Relaxed point defects in Ba6Mg20In3 (Imm2)

Each is one defect in a periodic cell, named by the atoms that it adds and removes. Nearby atoms may have rearranged, and its site needn't be the most stable one. Unless it was free, the lattice is the bulk crystal's, which may come from another functional.

One interstitial H atom (Ba6HIn3Mg20), relaxed in r2SCAN with the lattice free:
30
Lattice="0 0 10.5645 5.3672 -7.4681 -5.2823 5.3672 7.4681 5.2823" pbc="T T T"
Mg 3.814 -4.861 -3.149
Mg 6.926 -4.861 -3.149
Mg 5.37 -2.683 -1.614
Mg 5.37 -5.716 -0.48
Ba 3.191 -0.035 0.042
Ba 7.549 -0.035 0.042
Ba 5.37 -3.174 2.167
H 5.37 -0.035 2.179
Ba 3.211 -0.035 4.281
Ba 7.528 -0.035 4.281
Mg 5.37 -5.706 4.779
Mg 2.688 3.7 4.795
Mg 8.051 3.7 4.795
Mg 5.37 5.636 4.779
In 5.37 -2.678 5.856
In 5.37 2.608 5.856
Mg 2.665 -1.843 7.438
Mg 8.074 -1.843 7.438
Mg 5.37 -0.035 7.435
Mg 2.665 1.773 7.438
Mg 8.074 1.773 7.438
Mg 3.814 4.79 7.416
Mg 6.926 4.79 7.416
In 5.37 7.433 7.436
Mg 5.37 2.613 8.951
Mg 2.684 3.698 10.077
Mg 8.056 3.698 10.077
Mg 5.37 5.645 10.084
Ba 5.37 3.104 12.732
Mg 5.37 7.433 12.707
